Relaxed crystal structures

Cs2NaAl3F12 (R-3m), relaxed in PBE:
{"group": "R-3m", "cell": {"a": 7.154, "c": 18.587}, "sites": [["Cs", "6c", 0, 0, 0.3769], ["Na", "3a", 0, 0, 0], ["Al", "9d", 0.5, 0, 0.5], ["F", "18h", 0.1248, 0.8752, 0.1723], ["F", "18h", 0.1557, 0.8443, 0.9287]]}

CsNa2Bi3F12 (P3), relaxed in PBE:
{"group": "P3", "cell": {"a": 6.311, "c": 8.321}, "sites": [["Cs", "1b", "1/3", "2/3", 0], ["Bi", "1b", "1/3", "2/3", 0.5068], ["Bi", "1c", "2/3", "1/3", 0.3047], ["Bi", "1c", "2/3", "1/3", 0.7897], ["Na", "1a", 0, 0, 0.1224], ["Na", "1a", 0, 0, 0.5887], ["F", "3d", 0.3729, 0.2212, -0.0362], ["F", "3d", 0.3985, 0.3141, 0.4914], ["F", "3d", 0.6463, 0.6931, 0.2783], ["F", "3d", 0.6121, 0.6952, 0.693]]}

CsNa2Lu3F12 (P3), relaxed in PBE:
{"group": "P3", "cell": {"a": 6.141, "c": 7.412}, "sites": [["Cs", "1b", "1/3", "2/3", 0], ["Lu", "1b", "1/3", "2/3", 0.4998], ["Lu", "1c", "2/3", "1/3", 0.2598], ["Lu", "1c", "2/3", "1/3", 0.7554], ["Na", "1a", 0, 0, 0.1213], ["Na", "1a", 0, 0, 0.5794], ["F", "3d", 0.3969, 0.2396, 0.0067], ["F", "3d", 0.4036, 0.3184, 0.5006], ["F", "3d", 0.6262, 0.6853, 0.2962], ["F", "3d", 0.62, 0.6759, 0.7069]]}

CsNaPb3F8 (Pm-3m), relaxed in PBE:
{"group": "Pm-3m", "cell": {"a": 6.272}, "sites": [["Cs", "1a", 0, 0, 0], ["Na", "1b", 0.5, 0.5, 0.5], ["Pb", "3c", 0, 0.5, 0.5], ["F", "8g", 0.2776, 0.2776, 0.2776]]}

CsNaBi3F11 (P1), relaxed in PBE:
{"group": "P1", "cell": {"a": 6.064, "b": 6.711, "c": 8.529, "alpha": 89.81, "beta": 90.12, "gamma": 117.65}, "sites": [["Cs", "1a", 0.38, 0.76, 0.005], ["Bi", "1a", 0.346, 0.7223, 0.4845], ["Bi", "1a", 0.6226, 0.3298, 0.3181], ["Bi", "1a", 0.6467, 0.387, 0.778], ["Na", "1a", -0.0166, 0.028, 0.6334], ["F", "1a", 0.5367, 0.2804, 0.0467], ["F", "1a", 0.8963, 0.6759, -0.104], ["F", "1a", 0.347, 0.3298, 0.5159], ["F", "1a", 0.7017, 0.0531, 0.4634], ["F", "1a", 0.871, 0.5221, 0.5563], ["F", "1a", 0.5965, 0.6572, 0.2964], ["F", "1a", 0.2927, 0.9526, 0.3077], ["F", "1a", 0.0279, 0.475, 0.2683], ["F", "1a", 0.5867, 0.7085, 0.6902], ["F", "1a", 0.3052, 0.9433, 0.6702], ["F", "1a", -0.0875, 0.2633, 0.8043]]}

CsNaLa3F11 (P1), relaxed in PBE:
{"group": "P1", "cell": {"a": 6.411, "b": 6.439, "c": 8.168, "alpha": 89.95, "beta": 90.04, "gamma": 120.39}, "sites": [["Cs", "1a", 0.38, 0.76, 0.005], ["La", "1a", 0.3848, 0.7468, 0.5039], ["La", "1a", 0.7126, 0.4119, 0.2669], ["La", "1a", 0.7145, 0.4118, 0.7478], ["Na", "1a", 0.0504, 0.0821, 0.5833], ["F", "1a", 0.5187, 0.413, 0.0037], ["F", "1a", 0.8616, 0.3435, 0.0041], ["F", "1a", 0.4473, 0.3923, 0.5114], ["F", "1a", 0.7375, 0.1662, 0.5129], ["F", "1a", 0.9632, 0.6869, 0.5134], ["F", "1a", 0.6626, 0.7495, 0.2914], ["F", "1a", 0.3834, 1.0218, 0.2936], ["F", "1a", 0.1133, 0.4854, 0.2996], ["F", "1a", 0.6873, 0.7718, 0.7222], ["F", "1a", 0.3609, 1.0222, 0.7179], ["F", "1a", 0.117, 0.4611, 0.709]]}

CsNaLu3F11 (P-6m2), relaxed in PBE:
{"group": "P-6m2", "cell": {"a": 7.181, "c": 6.031}, "sites": [["Cs", "1b", 0, 0, 0.5], ["Na", "1f", "2/3", "1/3", 0.5], ["Lu", "3j", 0.4981, 0.5019, 0], ["F", "3j", 0.1524, 0.8476, 0], ["F", "2h", "1/3", "2/3", 0.2136], ["F", "6n", 0.7868, 0.2132, 0.2185]]}
